Relaxed point defects in Al2BiP (I-42d)

Each is one defect in a periodic cell, named by the atoms that it adds and removes. Nearby atoms may have rearranged, and its site needn't be the most stable one. Unless it was free, the lattice is the bulk crystal's, which may come from another functional.

One P vacancy (Al24Bi12P11, charge -3), loosely relaxed in r2SCAN+rVV10:
47
Lattice="2.9507 -8.8521 -5.8252 2.9507 8.8521 -5.8252 8.8521 -2.9507 5.8252" pbc="T T T"
Bi 5.895 0.006 -11.622
Bi 5.998 -2.853 -8.671
Bi 5.829 2.815 -8.581
Al 4.413 -4.603 -7.279
Al 7.179 -0.591 -7.123
Al 4.702 0.483 -6.995
Bi 8.762 -2.788 -5.951
Bi 3.084 2.772 -5.879
P 5.891 -5.842 -5.837
P 11.798 -0.003 -5.831
Bi 8.762 2.886 -5.771
P 5.914 5.862 -5.831
Bi 3.021 -2.882 -5.665
Al 4.883 -0.948 -4.564
Al 6.849 1.007 -4.601
Al 12.982 -4.487 -4.352
Al 7.073 -4.301 -4.409
Al 10.63 -1.526 -4.365
Al 4.714 -7.3 -4.347
Al 4.696 4.379 -4.347
P 5.923 -8.828 -2.966
P 5.844 -2.811 -3.005
P 5.94 2.839 -2.991
Bi 8.817 -5.833 -2.928
P 11.831 -2.994 -2.919
Bi 2.898 0.005 -2.881
Bi 8.879 0.007 -2.944
P 11.81 2.913 -2.891
Al 10.33 -10.039 -1.457
Al 7.357 -7.631 -1.467
Al 4.457 -4.133 -1.538
Al 7.398 -1.779 -1.503
Al 4.402 1.801 -1.482
Al 7.308 4.118 -1.506
Al 10.378 -4.166 -1.431
Al 1.468 -1.772 -1.421
Al 10.368 1.679 -1.426
P 8.863 -2.954 0.001
Bi 5.899 -0.001 -0.04
P 8.836 2.932 -0.029
Al 7.673 -4.476 1.427
Al 4.139 -1.479 1.434
Al 10.081 -7.435 1.497
Al 10.037 -1.435 1.473
Al 7.616 1.501 1.452
Bi 5.909 -2.967 2.898
P 8.829 0.056 2.918

One P vacancy (Al24Bi12P11, charge +1), loosely relaxed in r2SCAN+rVV10:
47
Lattice="2.9507 -8.8521 -5.8252 2.9507 8.8521 -5.8252 8.8521 -2.9507 5.8252" pbc="T T T"
Bi 5.881 -2.955 -8.809
Al 7.102 -0.947 -7.378
Al 4.739 0.911 -7.374
Al 4.456 -4.68 -7.273
Bi 8.734 -2.777 -5.894
Bi 3.09 2.768 -5.912
P 5.929 -5.836 -5.8
Bi 3.139 -2.805 -5.753
Bi 8.654 2.781 -5.764
P 5.866 5.893 -5.836
Al 4.762 -7.35 -4.402
Al 12.968 -4.435 -4.434
Al 10.661 -1.444 -4.407
Al 4.709 4.366 -4.4
Al 7.131 -4.358 -4.342
Al 4.953 -1.209 -4.253
Al 6.805 1.181 -4.291
Bi 2.986 -5.884 -2.963
P 5.878 -8.829 -2.924
Bi 8.863 -5.869 -2.881
P 11.83 -2.972 -2.935
P 5.924 -2.936 -2.858
Bi 8.861 -0.071 -2.886
P 5.857 2.929 -2.901
P 11.777 2.924 -2.947
Bi 8.82 5.917 -2.911
Bi 2.929 0.043 -2.844
Al 10.35 -10.023 -1.501
Al 7.345 -7.637 -1.455
Al 1.439 -1.804 -1.471
Al 10.343 1.721 -1.466
Al 7.333 4.16 -1.476
Al 4.409 -4.142 -1.446
Al 10.363 -4.137 -1.43
Al 7.393 -1.797 -1.382
Al 4.428 1.787 -1.388
P 8.895 -8.804 -0.045
P 8.842 -3.022 0.044
Bi 0.026 0.032 -0.038
Bi 5.901 -0.008 0.036
P 8.819 2.933 -0.036
Al 10.075 -7.324 1.42
Al 7.556 -4.485 1.452
Al 4.094 -1.482 1.459
Al 10.046 -1.497 1.454
Al 7.655 1.491 1.476
P 8.893 0.034 2.897

One P vacancy (Al24Bi12P11, charge -1), relaxed in r2SCAN+rVV10:
47
Lattice="2.9507 -8.8521 -5.8252 2.9507 8.8521 -5.8252 8.8521 -2.9507 5.8252" pbc="T T T"
Bi 5.911 -3.014 -8.866
Al 6.985 -0.892 -7.475
Al 4.789 0.822 -7.441
Al 4.434 -4.629 -7.267
Bi 8.7 -2.717 -5.948
Bi 3.124 2.682 -5.914
P 5.922 -5.812 -5.807
Bi 14.733 -2.933 -5.821
P 5.886 5.859 -5.832
Bi 3.186 -2.724 -5.725
Bi 8.628 2.748 -5.735
Al 4.732 -7.309 -4.409
Al 12.952 -4.475 -4.419
Al 7.124 -4.305 -4.36
Al 10.637 -1.435 -4.435
Al 4.729 4.312 -4.418
Al 5.052 -1.061 -4.204
Al 6.767 1.079 -4.21
P 5.864 -8.833 -2.972
Bi 2.948 -5.874 -2.955
P 11.8 -2.962 -2.997
Bi 8.845 -5.849 -2.89
Bi 8.901 -0.05 -2.858
P 5.89 2.916 -2.874
P 11.793 2.92 -2.904
Bi 8.826 5.907 -2.912
P 5.917 -2.914 -2.845
Bi 2.921 0.01 -2.818
Al 10.338 -10.022 -1.488
Al 7.313 -7.635 -1.475
Al 4.438 -4.168 -1.448
Al 10.387 -4.121 -1.435
Al 1.443 -1.776 -1.426
Al 7.43 -1.807 -1.389
Al 10.394 1.66 -1.425
Al 4.396 1.801 -1.405
Al 7.314 4.178 -1.444
P 8.888 -8.771 -0.054
Bi 5.9 -0.007 0.004
P 8.825 2.908 -0.046
P 8.843 -3.039 0.071
Al 10.126 -7.278 1.407
Al 4.104 -1.483 1.439
Al 7.559 -4.531 1.465
Al 10.061 -1.5 1.482
Al 7.635 1.486 1.473
P 8.874 0.037 2.91

One P vacancy (Al24Bi12P11, charge -2, atomic moments summing to 0.4 μB), relaxed in r2SCAN+rVV10:
47
Lattice="2.9507 -8.8521 -5.8252 2.9507 8.8521 -5.8252 8.8521 -2.9507 5.8252" pbc="T T T"
Bi 5.938 -2.961 -8.79
Bi 5.845 2.865 -8.653
Al 7.084 -0.827 -7.371
Al 4.407 -4.621 -7.265
Al 4.79 0.619 -7.155
Bi 8.729 -2.752 -5.925
Bi 3.105 2.723 -5.897
P 5.895 -5.827 -5.815
Bi 14.744 -2.94 -5.821
Bi 8.684 2.816 -5.767
P 5.906 5.855 -5.844
Bi 3.101 -2.805 -5.684
Al 4.713 -7.308 -4.373
Al 12.967 -4.469 -4.387
Al 7.085 -4.303 -4.377
Al 10.647 -1.483 -4.383
Al 4.992 -0.953 -4.439
Al 4.714 4.346 -4.394
Al 6.797 1.117 -4.336
P 5.904 -8.846 -2.99
Bi 8.82 -5.84 -2.898
P 11.842 -2.975 -2.935
P 5.872 -2.83 -2.949
Bi 2.919 0.012 -2.864
Bi 8.898 -0.012 -2.894
P 5.901 2.912 -2.897
P 11.806 2.91 -2.899
Al 10.33 -10.033 -1.478
Al 7.327 -7.648 -1.471
Al 4.445 -4.143 -1.52
Al 7.416 -1.792 -1.455
Al 7.315 4.176 -1.46
Al 10.391 -4.148 -1.429
Al 1.466 -1.774 -1.437
Al 10.382 1.683 -1.414
Al 4.386 1.803 -1.433
P 8.862 -8.824 -0.03
P 8.852 -2.999 0.032
Bi 5.906 0.001 -0.028
P 8.822 2.933 -0.029
Al 7.62 -4.517 1.439
Al 4.136 -1.49 1.418
Al 10.102 -7.375 1.452
Al 10.043 -1.465 1.476
Al 7.616 1.502 1.467
Bi 5.899 -2.961 2.895
P 8.844 0.049 2.911

One P vacancy (Al24Bi12P11, charge -4, atomic moments summing to 0.2 μB), loosely relaxed in r2SCAN+rVV10:
47
Lattice="2.9507 -8.8521 -5.8252 2.9507 8.8521 -5.8252 8.8521 -2.9507 5.8252" pbc="T T T"
Bi 6.018 -2.849 -8.671
Bi 5.818 2.813 -8.59
Al 4.419 -4.593 -7.283
Al 7.169 -0.523 -7.116
Al 4.69 0.445 -6.996
Bi 8.747 -2.771 -5.989
Bi 3.097 2.759 -5.917
P 5.893 -5.835 -5.841
Bi 14.737 -2.952 -5.797
Bi 8.747 2.872 -5.759
P 5.918 5.849 -5.836
Bi 3.034 -2.865 -5.664
Al 6.835 0.969 -4.575
Al 4.898 -0.925 -4.528
Al 4.713 -7.3 -4.355
Al 7.083 -4.295 -4.414
Al 10.617 -1.529 -4.377
Al 4.696 4.358 -4.353
Al 12.973 -4.495 -4.338
P 5.922 -8.821 -2.977
P 5.851 -2.825 -2.996
P 5.946 2.818 -3.004
Bi 8.821 -5.823 -2.92
P 11.823 -2.985 -2.934
Bi 2.888 0.012 -2.869
Bi 8.898 0.017 -2.939
P 11.805 2.917 -2.901
Bi 8.852 5.857 -2.927
Al 10.322 -10.05 -1.466
Al 7.352 -7.631 -1.463
Al 4.464 -4.146 -1.537
Al 7.407 -1.772 -1.509
Al 4.412 1.803 -1.476
Al 7.283 4.094 -1.482
Al 10.386 -4.145 -1.423
Al 1.464 -1.786 -1.415
Al 10.382 1.702 -1.395
P 8.848 -8.857 -0.015
P 8.861 -2.942 0.006
Bi 5.904 -0.004 -0.033
P 8.831 2.936 -0.029
Al 7.676 -4.49 1.412
Al 4.135 -1.486 1.44
Al 10.08 -7.42 1.485
Al 10.049 -1.42 1.465
Al 7.622 1.511 1.462
P 8.831 0.055 2.92

One Bi vacancy (Al24Bi11P12, charge +3), relaxed in r2SCAN+rVV10:
47
Lattice="2.9507 -8.8521 -5.8252 2.9507 8.8521 -5.8252 8.8521 -2.9507 5.8252" pbc="T T T"
Bi 5.971 -2.917 -8.766
P 8.864 -0.027 -8.747
Bi 5.839 2.91 -8.745
Al 4.398 -4.643 -7.284
Al 7.357 -1.142 -7.249
Al 4.415 1.139 -7.243
P 5.908 -5.856 -5.886
Bi 8.835 -2.935 -5.85
P 5.883 -0.002 -5.789
P 11.792 -0.011 -5.796
Bi 8.864 2.934 -5.798
P 5.938 5.856 -5.781
Al 7.081 -4.38 -4.379
Al 10.575 -1.496 -4.379
Al 4.706 4.364 -4.387
Al 4.681 -1.459 -4.33
Al 7.089 1.466 -4.35
Al 5.004 -7.07 -4.116
Al 12.731 -4.717 -4.135
Bi 8.846 -5.888 -2.933
P 5.879 -2.942 -2.915
P 11.798 -2.943 -2.933
Bi 8.858 -0.002 -2.921
Bi 2.899 0.083 -2.874
P 5.899 2.944 -2.915
P 11.815 2.932 -2.912
Bi 8.886 5.823 -2.905
Al 10.054 -9.79 -1.722
Al 1.77 -2.016 -1.682
Al 7.378 -7.654 -1.455
Al 4.462 -4.18 -1.466
Al 10.306 -4.124 -1.465
Al 7.376 -1.762 -1.483
Al 10.36 1.711 -1.464
Al 4.464 1.771 -1.432
Al 7.325 4.144 -1.443
P 8.855 2.934 -0.074
Bi 11.796 -5.855 -0.006
P 8.842 -2.943 -0.027
Bi 5.916 -0.007 -0.025
Bi 11.798 -0.032 -0.002
Al 10.061 -7.355 1.41
Al 7.721 -4.43 1.422
Al 4.194 -1.468 1.448
Al 9.994 -1.472 1.426
Al 7.65 1.485 1.42
P 8.861 0.028 2.9

One Bi vacancy (Al24Bi11P12, charge -3), loosely relaxed in r2SCAN+rVV10:
47
Lattice="2.9507 -8.8521 -5.8252 2.9507 8.8521 -5.8252 8.8521 -2.9507 5.8252" pbc="T T T"
Bi 5.805 -2.814 -8.929
Al 4.457 -4.665 -7.385
Al 7.354 -1.198 -7.364
Al 4.418 1.191 -7.373
P 5.873 -5.899 -5.907
Bi 8.844 -2.962 -5.873
P 5.86 -0.018 -5.844
Bi 2.956 2.924 -5.834
P 5.892 5.91 -5.778
Al 4.326 -7.691 -5.106
Al 13.355 -4.08 -5.093
Al 7.065 -4.463 -4.406
Al 10.631 -1.468 -4.383
Al 7.088 1.456 -4.412
Al 4.652 -1.46 -4.323
Al 4.705 4.443 -4.337
P 5.76 -8.8 -3.063
Bi 3.015 -6.001 -3.069
P 11.935 -2.994 -3.108
Bi 8.863 -5.908 -2.924
P 5.895 -2.966 -2.916
Bi 8.836 -0.026 -2.914
P 5.912 2.925 -2.934
Bi 2.832 -0.086 -2.748
Al 7.325 -7.711 -1.52
Al 4.359 -4.166 -1.487
Al 10.426 -4.106 -1.549
Al 4.414 1.749 -1.491
Al 10.323 1.775 -1.474
Al 7.426 4.107 -1.49
Al 7.362 -1.778 -1.414
Al 10.653 -10.323 -0.754
Al 1.154 -1.412 -0.737
P 8.855 -8.806 0.035
Bi 5.929 -5.878 0.009
Bi 11.797 -5.909 -0.012
P 8.901 -2.969 -0.015
Bi 5.893 -0.001 0.05
P 8.881 2.941 0.004
Al 7.702 -4.402 1.531
Al 10.052 -1.483 1.526
Al 7.736 1.426 1.523
Al 9.995 -7.31 1.574
Al 4.146 -1.52 1.564
P 8.91 -5.751 3.098
Bi 6.049 -2.862 3.089
P 8.821 -0.12 3.053

One Bi vacancy (Al24Bi11P12, charge +1), relaxed in r2SCAN+rVV10:
47
Lattice="2.9507 -8.8521 -5.8252 2.9507 8.8521 -5.8252 8.8521 -2.9507 5.8252" pbc="T T T"
Bi 5.93 -2.92 -8.77
P 8.79 -0.02 -8.803
Bi 5.871 2.907 -8.782
Al 4.407 -4.686 -7.308
Al 7.366 -1.184 -7.264
Al 4.419 1.172 -7.279
P 5.863 -5.93 -5.875
Bi 8.833 -2.97 -5.83
P 5.874 -0.011 -5.806
P 11.8 0.022 -5.8
Bi 2.956 2.946 -5.833
P 5.882 5.924 -5.796
Al 4.609 -7.444 -4.507
Al 13.106 -4.408 -4.48
Al 7.052 -4.456 -4.373
Al 10.599 -1.476 -4.377
Al 7.096 1.464 -4.373
Al 4.725 4.41 -4.366
Al 4.684 -1.487 -4.336
P 11.881 -2.95 -3.01
Bi 8.859 -5.897 -2.94
P 5.895 -2.958 -2.914
Bi 2.903 0.01 -2.859
Bi 8.858 -0.005 -2.913
P 5.912 2.942 -2.919
Bi 8.897 5.866 -2.883
Al 7.36 -7.662 -1.525
Al 4.406 -4.14 -1.487
Al 10.379 -4.142 -1.524
Al 7.387 -1.774 -1.456
Al 4.436 1.76 -1.474
Al 10.341 1.758 -1.475
Al 10.306 -10.057 -1.407
Al 7.37 4.125 -1.447
Al 1.389 -1.59 -1.245
Bi 5.905 -5.899 -0.004
Bi 11.798 -5.89 -0.006
P 8.895 -2.966 -0.044
Bi 5.924 0.009 -0.009
P 8.889 2.952 -0.015
Al 7.713 -4.427 1.441
Al 10.047 -1.487 1.444
Al 10.034 -7.315 1.5
Al 4.177 -1.47 1.47
Al 7.684 1.467 1.482
P 8.884 -5.808 3.012
P 8.856 -0.058 2.952

One Bi vacancy (Al24Bi11P12, charge -1), loosely relaxed in r2SCAN+rVV10:
47
Lattice="2.9507 -8.8521 -5.8252 2.9507 8.8521 -5.8252 8.8521 -2.9507 5.8252" pbc="T T T"
Bi 5.778 -2.728 -8.983
Al 4.411 -4.675 -7.404
Al 7.344 -1.199 -7.352
Al 4.405 1.206 -7.328
P 5.87 -5.925 -5.939
Bi 8.819 -2.955 -5.86
P 5.883 -0.001 -5.857
P 11.786 0.047 -5.711
Al 4.689 -7.866 -4.925
Al 12.984 -3.93 -4.832
Al 7.075 -4.5 -4.418
Al 4.73 -1.511 -4.395
Al 7.066 1.488 -4.4
Al 4.672 4.503 -4.379
Al 10.514 -1.408 -4.319
Bi 3.039 -6.12 -3.137
P 5.882 -8.884 -2.995
P 11.767 -2.913 -2.965
P 5.889 2.998 -2.968
Bi 8.858 -5.927 -2.913
P 5.924 -2.99 -2.945
Bi 3.005 0.01 -2.939
Bi 8.901 5.874 -2.857
Bi 8.795 0.068 -2.848
Al 4.425 -4.248 -1.564
Al 7.377 -7.712 -1.485
Al 10.34 -4.135 -1.477
Al 4.456 1.795 -1.522
Al 7.372 4.102 -1.463
Al 7.352 -1.774 -1.426
Al 10.344 1.854 -1.428
Al 1.599 -1.296 -1.009
Al 10.272 -10.472 -0.913
Bi 5.949 -5.912 0.014
Bi 11.797 -5.916 -0.013
P 3.001 -2.976 -0.025
P 8.864 -2.957 0.005
Bi 5.901 0.023 0.016
Bi 11.785 0.015 -0.002
P 8.849 2.977 0.049
Al 7.731 -4.435 1.524
Al 4.191 -1.537 1.485
Al 10.026 -1.476 1.512
Al 10.063 -7.307 1.618
Al 7.712 1.386 1.577
P 8.775 -0.224 3.134
P 8.977 -5.694 3.153

One Bi vacancy (Al24Bi11P12, charge +2, atomic moments summing to 0.2 μB), relaxed in r2SCAN+rVV10:
47
Lattice="2.9507 -8.8521 -5.8252 2.9507 8.8521 -5.8252 8.8521 -2.9507 5.8252" pbc="T T T"
Bi 5.963 -2.929 -8.76
P 8.852 -0.031 -8.764
Bi 5.84 2.912 -8.752
Al 4.4 -4.665 -7.292
Al 7.366 -1.159 -7.253
Al 4.413 1.148 -7.252
P 5.907 -5.876 -5.883
Bi 8.846 -2.945 -5.841
P 5.884 -0.007 -5.797
P 11.805 -0.003 -5.802
Bi 8.855 2.939 -5.83
P 5.905 5.882 -5.81
Al 7.08 -4.401 -4.373
Al 10.594 -1.485 -4.375
Al 7.099 1.466 -4.362
Al 4.722 4.384 -4.385
Al 12.897 -4.592 -4.289
Al 4.68 -1.467 -4.333
Al 4.893 -7.174 -4.221
P 11.836 -2.953 -2.965
Bi 8.851 -5.89 -2.936
P 5.883 -2.946 -2.917
Bi 2.898 0.042 -2.869
Bi 8.857 -0.008 -2.916
P 5.908 2.942 -2.92
Bi 8.884 5.83 -2.913
Al 10.167 -9.923 -1.594
Al 7.386 -7.66 -1.479
Al 4.431 -4.158 -1.482
Al 10.337 -4.134 -1.488
Al 7.378 -1.769 -1.469
Al 10.349 1.737 -1.479
Al 4.452 1.759 -1.46
Al 1.511 -1.777 -1.432
Al 7.346 4.133 -1.447
Bi 11.801 -5.87 -0.006
P 8.864 -2.954 -0.033
Bi 5.911 -0.006 -0.019
Bi 11.799 -0.012 -0.007
P 8.856 2.925 -0.048
Al 10.049 -7.335 1.441
Al 7.712 -4.441 1.419
Al 4.179 -1.485 1.443
Al 10.021 -1.479 1.434
Al 7.654 1.471 1.45
P 8.87 -5.877 2.94
P 8.857 -0.009 2.919

One Bi vacancy (Al24Bi11P12, charge -2, atomic moments summing to 0.4 μB), loosely relaxed in r2SCAN+rVV10:
47
Lattice="2.9507 -8.8521 -5.8252 2.9507 8.8521 -5.8252 8.8521 -2.9507 5.8252" pbc="T T T"
Bi 5.792 -2.753 -8.975
Al 4.437 -4.663 -7.424
Al 7.353 -1.187 -7.374
Al 4.403 1.197 -7.341
P 5.861 -5.916 -5.945
Bi 8.821 -2.958 -5.872
P 5.877 -0.009 -5.858
P 11.809 0.017 -5.74
Al 4.437 -7.781 -5.072
Al 13.054 -3.987 -4.863
Al 7.066 -4.498 -4.424
Al 4.706 -1.5 -4.379
Al 7.074 1.48 -4.41
Al 4.688 4.486 -4.376
Al 10.554 -1.437 -4.341
P 5.801 -8.829 -3.066
Bi 3.017 -6.064 -3.098
P 11.793 -2.95 -2.982
P 5.9 2.98 -2.962
Bi 8.859 -5.931 -2.928
P 5.916 -2.989 -2.94
Bi 2.957 -0.022 -2.889
Bi 8.807 0.034 -2.874
Al 7.36 -7.735 -1.516
Al 4.416 -4.224 -1.528
Al 10.348 -4.14 -1.479
Al 4.446 1.781 -1.511
Al 7.402 4.122 -1.488
Al 7.353 -1.777 -1.423
Al 10.332 1.828 -1.442
Al 1.471 -1.364 -0.962
Al 10.548 -10.463 -0.711
Bi 5.959 -5.911 0.014
Bi 11.795 -5.929 -0.011
P 3.014 -2.964 0.01
P 8.868 -2.959 0.007
Bi 5.898 0.012 0.028
Bi 11.798 0.002 -0.011
P 8.846 2.962 0.028
Al 7.7 -4.4 1.547
Al 4.189 -1.522 1.538
Al 10.036 -1.463 1.51
Al 7.733 1.395 1.546
Al 10.021 -7.315 1.601
P 8.946 -5.714 3.131
Bi 6.031 -2.881 3.08
P 8.803 -0.171 3.086

One Bi vacancy (Al24Bi11P12, charge -4, atomic moments summing to 0.3 μB), loosely relaxed in r2SCAN+rVV10:
47
Lattice="2.9507 -8.8521 -5.8252 2.9507 8.8521 -5.8252 8.8521 -2.9507 5.8252" pbc="T T T"
Bi 5.821 -2.792 -8.93
Al 4.449 -4.662 -7.41
Al 4.414 1.186 -7.373
Al 7.379 -1.203 -7.337
P 5.838 -5.914 -5.912
Bi 8.834 -2.982 -5.835
P 5.857 -0.021 -5.832
P 11.839 -0.015 -5.781
Bi 2.975 2.939 -5.845
P 5.899 5.928 -5.786
Al 4.256 -7.748 -5.133
Al 13.429 -3.996 -5.094
Al 7.041 -4.498 -4.394
Al 10.644 -1.494 -4.354
Al 7.09 1.459 -4.407
Al 4.631 -1.462 -4.318
Al 4.714 4.465 -4.342
Bi 3.024 -6.027 -3.087
P 5.8 -8.807 -3.006
P 11.896 -3.017 -3.043
Bi 8.859 -5.925 -2.907
P 5.878 -2.973 -2.913
Bi 8.839 -0.022 -2.903
P 5.915 2.941 -2.936
Bi 2.813 -0.07 -2.753
Al 7.368 -7.78 -1.492
Al 4.347 -4.185 -1.486
Al 10.38 -4.088 -1.508
Al 4.4 1.765 -1.498
Al 10.339 1.798 -1.479
Al 7.433 4.135 -1.492
Al 7.337 -1.767 -1.411
Al 10.715 -10.368 -0.755
Al 1.116 -1.403 -0.75
Bi 5.94 -5.907 -0.016
Bi 11.783 -5.917 -0.016
P 8.856 -2.957 0.009
Bi 5.888 0.033 0.049
P 8.918 3.004 -0.015
Al 7.681 -4.428 1.531
Al 10.043 -1.45 1.506
Al 7.77 1.484 1.474
Al 9.996 -7.346 1.557
Al 4.154 -1.509 1.572
P 8.922 -5.786 3.043
P 8.808 -0.069 2.988
Bi 6.063 -2.855 3.086

One Al vacancy (Al23Bi12P12, charge -3), relaxed in r2SCAN+rVV10:
47
Lattice="2.9507 -8.8521 -5.8252 2.9507 8.8521 -5.8252 8.8521 -2.9507 5.8252" pbc="T T T"
Bi 5.869 -2.887 -8.764
P 8.794 0.05 -8.728
Al 4.513 1.27 -7.382
Al 4.495 -4.72 -7.289
Al 7.462 -1.191 -7.291
P 5.909 -0.006 -5.859
P 5.826 -5.965 -5.842
Bi 8.834 -2.996 -5.759
Bi 2.966 2.935 -5.839
Bi 3.188 -8.631 -5.547
Al 13.044 -4.324 -4.503
Al 6.999 -4.525 -4.417
Al 4.698 -1.468 -4.394
Al 10.647 -1.487 -4.379
Al 7.1 1.489 -4.413
Al 4.701 4.468 -4.365
Bi 3.168 -6.054 -3.165
Bi 8.804 -5.936 -2.896
P 5.873 -2.976 -2.935
P 11.821 -2.957 -2.917
Bi 2.945 -0.013 -2.883
Bi 8.848 -0.009 -2.924
P 5.911 2.957 -2.945
P 11.787 2.984 -2.892
Al 7.354 -7.785 -1.458
Al 4.304 -4.182 -1.534
Al 10.331 -4.157 -1.476
Al 7.329 -1.765 -1.459
Al 10.323 1.769 -1.451
Al 7.38 4.156 -1.466
Al 10.413 -10.113 -1.351
Al 4.382 1.85 -1.449
Al 1.369 -1.681 -1.335
Bi 5.91 -5.893 -0.071
P 8.896 -8.842 0.034
Bi 11.781 -5.935 0.001
P 8.841 -2.954 -0.018
P 2.949 -2.928 0.001
Bi 5.843 0.007 0.002
P 8.839 2.945 0
Al 7.637 -4.431 1.454
Al 10.038 -1.477 1.467
Al 4.063 -1.427 1.545
Al 7.643 1.465 1.464
Al 10.085 -7.426 1.599
Bi 5.919 -2.912 2.914
P 8.845 0.001 2.922

One Al vacancy (Al23Bi12P12, charge -2, atomic moments summing to 0.6 μB), loosely relaxed in r2SCAN+rVV10:
47
Lattice="2.9507 -8.8521 -5.8252 2.9507 8.8521 -5.8252 8.8521 -2.9507 5.8252" pbc="T T T"
Bi 5.884 -2.891 -8.771
P 8.795 0.033 -8.711
Al 4.503 -4.716 -7.315
Al 7.452 -1.209 -7.274
Al 4.444 1.145 -7.317
Bi 2.995 2.95 -5.861
P 5.795 -5.963 -5.829
Bi 8.837 -3.006 -5.781
P 5.9 -0.036 -5.82
P 11.819 -0.008 -5.796
Bi 3.17 -8.538 -5.545
Al 13.052 -4.322 -4.498
Al 7.01 -4.526 -4.432
Al 4.672 -1.493 -4.373
Al 10.621 -1.499 -4.374
Al 7.074 1.478 -4.38
Al 4.711 4.467 -4.361
Bi 3.011 -6.075 -3.053
Bi 8.802 -5.943 -2.915
P 5.893 -2.976 -2.945
P 11.788 -2.988 -2.923
Bi 2.942 0.027 -2.896
Bi 8.842 -0.009 -2.922
P 5.903 2.968 -2.928
Al 7.357 -7.773 -1.46
Al 4.419 -4.195 -1.508
Al 10.299 -4.175 -1.483
Al 7.333 -1.76 -1.457
Al 10.327 1.761 -1.467
Al 7.391 4.162 -1.47
Al 10.408 -10.061 -1.389
Al 4.374 1.865 -1.435
Al 1.436 -1.661 -1.339
Bi 5.92 -5.927 -0.009
Bi 11.79 -5.928 -0.033
P 8.838 -2.955 -0.024
P 2.968 -2.95 -0.009
Bi 5.863 0.029 -0.016
P 8.863 2.959 -0.017
Al 10.043 -1.475 1.436
Al 7.658 1.485 1.448
Al 10.06 -7.394 1.512
Al 7.655 -4.417 1.465
Al 4.091 -1.415 1.52
Bi 5.933 -2.91 2.925
P 8.866 0.015 2.885
P 8.87 -5.855 2.955

One interstitial P atom (Al24Bi12P13, charge +1), relaxed in r2SCAN+rVV10:
49
Lattice="2.9507 -8.8521 -5.8252 2.9507 8.8521 -5.8252 8.8521 -2.9507 5.8252" pbc="T T T"
Bi 5.77 -2.828 -8.751
Bi 5.736 2.891 -8.648
Al 4.96 0.045 -7.828
Al 7.509 -1.241 -7.283
Al 4.314 -4.64 -7.228
Bi 4.249 2.044 -6.06
P 5.773 5.937 -5.879
P 5.76 -5.863 -5.757
Bi 8.816 -3.007 -5.759
P 11.719 0.024 -5.818
Bi 8.806 3.003 -5.76
P 6.177 -0.152 -5.669
Al 12.821 -4.463 -4.556
Al 4.53 4.415 -4.5
Al 4.62 -7.433 -4.352
Al 10.548 -1.432 -4.362
Al 6.985 -4.411 -4.3
Al 4.731 -1.461 -4.297
Al 7.034 1.592 -4.255
P 11.698 -3.055 -3.049
Bi 2.93 0.196 -3.03
P 5.899 -8.83 -2.93
P 11.717 2.974 -2.882
P 5.739 3.065 -2.889
Bi 8.784 5.941 -2.919
Bi 8.76 -5.848 -2.837
P 5.829 -2.945 -2.824
Bi 8.835 0.023 -2.849
Al 1.448 -1.667 -1.569
Al 10.235 -9.989 -1.459
Al 7.268 4.2 -1.483
Al 7.297 -7.617 -1.416
Al 4.349 -4.155 -1.407
Al 10.29 -4.107 -1.413
Al 7.331 -1.724 -1.414
Al 4.346 1.843 -1.39
Al 10.252 1.783 -1.377
P 8.651 2.932 -0.085
P 8.881 -2.822 0.029
Bi 5.822 0.041 -0.001
Bi 11.746 -5.857 0.108
P 11.158 0.77 0.508
Al 4.077 -1.473 1.412
Al 10.013 -1.155 1.371
Al 9.91 -7.366 1.495
Al 7.655 -4.33 1.474
Al 7.534 1.535 1.502
P 8.74 0.086 2.96
Bi 8.778 -2.93 5.761

One interstitial P atom (Al24Bi12P13, charge +3), loosely relaxed in r2SCAN+rVV10:
49
Lattice="2.9507 -8.8521 -5.8252 2.9507 8.8521 -5.8252 8.8521 -2.9507 5.8252" pbc="T T T"
Bi 5.977 -3.104 -8.692
Bi 5.803 2.983 -8.742
Al 7.381 -1.207 -7.396
Al 4.326 -4.737 -7.286
Al 4.528 1.129 -7.214
Bi 9.53 -2.378 -6.043
P 5.627 -6.095 -5.866
P 5.833 5.89 -5.855
P 6.008 -0.102 -5.833
Bi 3.006 2.815 -5.768
P 8.632 -4.801 -5.53
Al 4.45 -7.463 -4.392
Al 6.631 -4.602 -4.406
Al 4.704 -1.449 -4.375
Al 7.179 1.384 -4.433
Al 4.771 4.352 -4.398
Al 13.036 -4.558 -4.297
Al 11.088 -1.198 -4.174
P 5.829 -8.792 -3.01
Bi 9.068 -5.793 -3.012
P 5.941 2.816 -2.997
P 5.887 -2.952 -2.936
P 11.928 -2.977 -2.868
Bi 8.906 -0.118 -2.95
P 11.766 2.956 -2.894
Bi 2.997 -0.01 -2.841
Bi 8.563 5.913 -2.748
Al 7.262 -7.556 -1.58
Al 4.342 -4.092 -1.506
Al 7.387 -1.815 -1.45
Al 1.441 -1.743 -1.464
Al 10.279 -10.055 -1.443
Al 10.348 -3.979 -1.388
Al 10.453 1.61 -1.444
Al 4.447 1.826 -1.379
Al 7.409 3.69 -1.382
P 8.889 -8.631 -0.141
Bi 5.848 -5.818 -0.05
Bi 11.803 -5.837 -0.044
Bi 5.893 -0.051 -0.024
Bi 11.646 5.803 -0.027
P 8.774 -2.963 0.097
P 8.994 2.747 0.055
Al 10.042 -7.243 1.417
Al 4.031 -1.461 1.396
Al 7.736 1.28 1.43
Al 7.602 -4.49 1.509
Al 10.075 -1.553 1.525
P 8.839 -0.115 2.936
